Relaxed surfaces of ZrTi4N6 (Cmcm)

Miller indices refer to the conventional cell with roughly a = 3.0 Å, b = 9.9 Å, c = 15.3 Å. A slab's termination, or an adsorbate's site, needn't be the most stable one. Unless it was free, the lattice is the bulk crystal's, which may come from another functional.

A (130) slab with O added as an adsorbate (48 N, 1 O, 32 Ti and 8 Zr atoms), relaxed in RPBE with the first 44 atoms held:
89
Lattice="6.7033 0 0 0 15.3426 0 0 0 24.1916" pbc="T T F"
N 5.994 3.836 6.254
Zr 3.885 3.836 6.591
N 1.953 2.506 6.78
N 1.953 5.166 6.78
Ti 6.587 2.113 7.018
Ti 6.587 5.558 7.018
N 4.648 1.404 7.151
N 4.648 6.267 7.151
N 0.628 0.056 7.51
Ti 2.622 0.848 7.451
Ti 2.622 6.823 7.451
N 0.628 7.615 7.51
Ti 5.327 8.26 7.854
N 3.335 8.831 7.868
N 3.335 14.183 7.868
Ti 5.327 14.754 7.854
Ti 1.417 9.587 8.213
Ti 1.417 13.427 8.213
N 6.041 10.052 8.277
N 6.041 12.961 8.277
N 2.155 11.507 8.458
Zr 1.747 3.836 8.634
N 3.952 3.836 8.588
Zr 4.389 11.507 8.625
N 6.623 2.534 8.954
N 6.623 5.137 8.954
Ti 4.626 2.046 9.186
Ti 4.626 5.625 9.186
N 2.627 1.358 9.348
N 2.627 6.313 9.348
Ti 0.65 0.688 9.6
Ti 0.65 6.983 9.6
N 5.338 0.021 9.73
N 5.338 7.65 9.73
Ti 3.348 8.343 9.951
Ti 3.348 14.671 9.951
N 1.39 9.052 10.079
N 1.39 13.962 10.079
Ti 6.094 9.719 10.348
Ti 6.094 13.295 10.348
N 4.067 10.206 10.458
N 4.067 12.808 10.458
N 1.93 3.836 10.825
Zr 6.445 3.836 10.936
Zr 2.247 11.507 10.753
N 0.053 11.507 10.863
N 4.659 2.468 11.143
N 4.659 5.204 11.144
Ti 2.648 2.106 11.391
Ti 2.646 5.563 11.391
N 0.623 1.385 11.623
N 0.624 6.287 11.622
Ti 5.347 0.723 11.743
Ti 5.347 6.948 11.743
N 3.359 7.696 11.967
N 3.358 15.32 11.967
Ti 1.341 8.366 12.093
Ti 1.341 14.649 12.092
N 6.069 9.022 12.331
N 6.068 13.992 12.331
Ti 4.08 9.725 12.514
Ti 4.079 13.291 12.514
N 2.071 10.206 12.731
N 2.07 12.809 12.73
Zr 0.244 11.507 13.058
N 4.741 11.507 13.097
N 6.621 3.836 13.24
N 2.637 2.335 13.41
N 2.635 5.338 13.41
Ti 0.586 1.948 13.488
Ti 0.587 5.719 13.487
N 5.364 1.152 13.797
Zr 4.367 3.838 13.838
N 5.362 6.519 13.797
Ti 3.357 0.582 13.853
Ti 3.361 7.092 13.853
N 1.363 7.757 14.181
Ti 6.09 8.51 14.238
Ti 6.085 14.504 14.239
N 1.366 15.26 14.181
N 4.041 9.08 14.529
N 4.045 13.931 14.53
Ti 2.11 9.784 14.671
Ti 2.108 13.229 14.671
N 0.023 10.182 14.899
N 0.029 12.835 14.898
Zr 4.811 11.51 15.104
N 2.699 11.506 15.432
O 4.415 3.838 15.617

A (130) slab (48 N, 32 Ti and 8 Zr atoms), relaxed in RPBE with the first 44 atoms held:
88
Lattice="6.7033 0 0 0 15.3426 0 0 0 24.1916" pbc="T T F"
N 5.994 3.836 6.254
Zr 3.885 3.836 6.591
N 1.953 2.506 6.78
N 1.953 5.166 6.78
Ti 6.587 2.113 7.018
Ti 6.587 5.558 7.018
N 4.648 1.404 7.151
N 4.648 6.267 7.151
N 0.628 0.056 7.51
Ti 2.622 0.848 7.451
Ti 2.622 6.823 7.451
N 0.628 7.615 7.51
Ti 5.327 8.26 7.854
N 3.335 8.831 7.868
N 3.335 14.183 7.868
Ti 5.327 14.754 7.854
Ti 1.417 9.587 8.213
Ti 1.417 13.427 8.213
N 6.041 10.052 8.277
N 6.041 12.961 8.277
N 2.155 11.507 8.458
Zr 1.747 3.836 8.634
N 3.952 3.836 8.588
Zr 4.389 11.507 8.625
N 6.623 2.534 8.954
N 6.623 5.137 8.954
Ti 4.626 2.046 9.186
Ti 4.626 5.625 9.186
N 2.627 1.358 9.348
N 2.627 6.313 9.348
Ti 0.65 0.688 9.6
Ti 0.65 6.983 9.6
N 5.338 0.021 9.73
N 5.338 7.65 9.73
Ti 3.348 8.343 9.951
Ti 3.348 14.671 9.951
N 1.39 9.052 10.079
N 1.39 13.962 10.079
Ti 6.094 9.719 10.348
Ti 6.094 13.295 10.348
N 4.067 10.206 10.458
N 4.067 12.808 10.458
N 1.93 3.836 10.825
Zr 6.445 3.836 10.936
Zr 2.244 11.506 10.755
N 0.055 11.507 10.867
N 4.623 2.534 11.232
N 4.623 5.138 11.232
Ti 2.596 2.043 11.343
Ti 2.594 5.625 11.341
N 0.596 1.38 11.613
N 0.596 6.291 11.612
Ti 5.34 0.67 11.738
Ti 5.34 7.001 11.738
N 3.352 7.695 11.961
N 3.351 15.32 11.962
Ti 1.335 8.361 12.091
Ti 1.335 14.655 12.092
N 6.064 9.034 12.344
N 6.063 13.98 12.343
Ti 4.064 9.719 12.506
Ti 4.062 13.298 12.504
N 2.064 10.204 12.738
N 2.064 12.807 12.739
Zr 4.299 3.837 13.064
Zr 0.236 11.505 13.056
N 4.735 11.506 13.105
N 6.534 3.835 13.234
N 2.65 2.38 13.413
N 2.647 5.292 13.414
Ti 0.564 1.914 13.478
Ti 0.568 5.757 13.478
Ti 3.36 0.587 13.837
N 5.354 1.159 13.822
N 5.351 6.509 13.82
Ti 3.363 7.084 13.836
N 1.355 7.727 14.179
Ti 6.068 8.52 14.241
Ti 6.065 14.491 14.24
N 1.357 15.286 14.18
N 4.04 9.072 14.536
N 4.041 13.939 14.539
Ti 2.101 9.784 14.673
Ti 2.1 13.228 14.672
N 0.031 10.174 14.914
N 0.033 12.836 14.912
Zr 4.801 11.507 15.1
N 2.694 11.506 15.436
